Relaxed crystal structures

LuBO3 (P63/m), relaxed in r2SCAN:
{"group": "P6_3/m", "cell": {"a": 6.296, "c": 8.891}, "sites": [["Lu", "2b", 0, 0, 0], ["Lu", "4f", "1/3", "2/3", 0.0079], ["B", "6h", 0.5788, 0.6573, 0.25], ["O", "6h", 0.1195, 0.6744, 0.25], ["O", "12i", 0.6964, 0.6561, 0.1091]]}

LuBO3 (P31), relaxed in r2SCAN:
{"group": "P3_1", "cell": {"a": 6.394, "c": 13.147}, "sites": [["Lu", "3a", 0.7767, 0.8872, 0.174], ["Lu", "3a", 0.1071, 0.5507, 0.1657], ["Lu", "3a", 0.4424, 0.224, 0.1666], ["B", "3a", 0.0213, 0.8899, 0.0006], ["B", "3a", 0.7757, 0.1341, -0.0009], ["B", "3a", 0.5319, 0.6449, -0.0024], ["O", "3a", 0.5572, 0.8898, 0.9947], ["O", "3a", 0.7778, 0.6712, 0.9966], ["O", "3a", 0.9951, 0.1081, 1.0049], ["O", "3a", 0.1352, 0.8851, 0.0956], ["O", "3a", 0.77, 0.2508, 0.0916], ["O", "3a", 0.4174, 0.5314, 0.0924], ["O", "3a", 0.1373, 0.9023, 0.9041], ["O", "3a", 0.7907, 0.2488, 0.9021], ["O", "3a", 0.4179, 0.5283, 0.9029]]}

LuScO3 (R3c), relaxed in r2SCAN:
{"group": "R3c", "cell": {"a": 5.484, "c": 14.429}, "sites": [["Lu", "6a", 0, 0, 0.29], ["Sc", "6a", 0, 0, 0.0052], ["O", "18b", 0.05, 0.3591, 0.0689]]}

YScO3 (R3c), relaxed in r2SCAN:
{"group": "R3c", "cell": {"a": 5.563, "c": 14.368}, "sites": [["Y", "6a", 0, 0, 0.287], ["Sc", "6a", 0, 0, 0.006], ["O", "18b", 0.0594, 0.3558, 0.0717]]}

YScO3 (R-3), relaxed in r2SCAN:
{"group": "R-3", "cell": {"a": 5.542, "c": 14.709}, "sites": [["Y", "6c", 0, 0, 0.3624], ["Sc", "6c", 0, 0, 0.1479], ["O", "18f", 0.3056, 0.0211, 0.247]]}

CaZrO3 (R-3), relaxed in r2SCAN:
{"group": "R-3", "cell": {"a": 5.58, "c": 15.2}, "sites": [["Ca", "6c", 0, 0, 0.3613], ["Zr", "6c", 0, 0, 0.1487], ["O", "18f", 0.3119, 0.0355, 0.2436]]}

KTaO3 (R-3), relaxed in r2SCAN:
{"group": "R-3", "cell": {"a": 5.44, "c": 17.807}, "sites": [["K", "6c", 0, 0, 0.3611], ["Ta", "6c", 0, 0, 0.1577], ["O", "18f", 0.3266, 0.0838, 0.2313]]}

KTaO3 (Fd-3m), relaxed in r2SCAN:
{"group": "Fd-3m", "origin": 2, "cell": {"a": 10.578}, "sites": [["K", "16d", 0.5, 0.5, 0.5], ["Ta", "16c", 0, 0, 0], ["O", "48f", 0.3135, 0.125, 0.125]]}
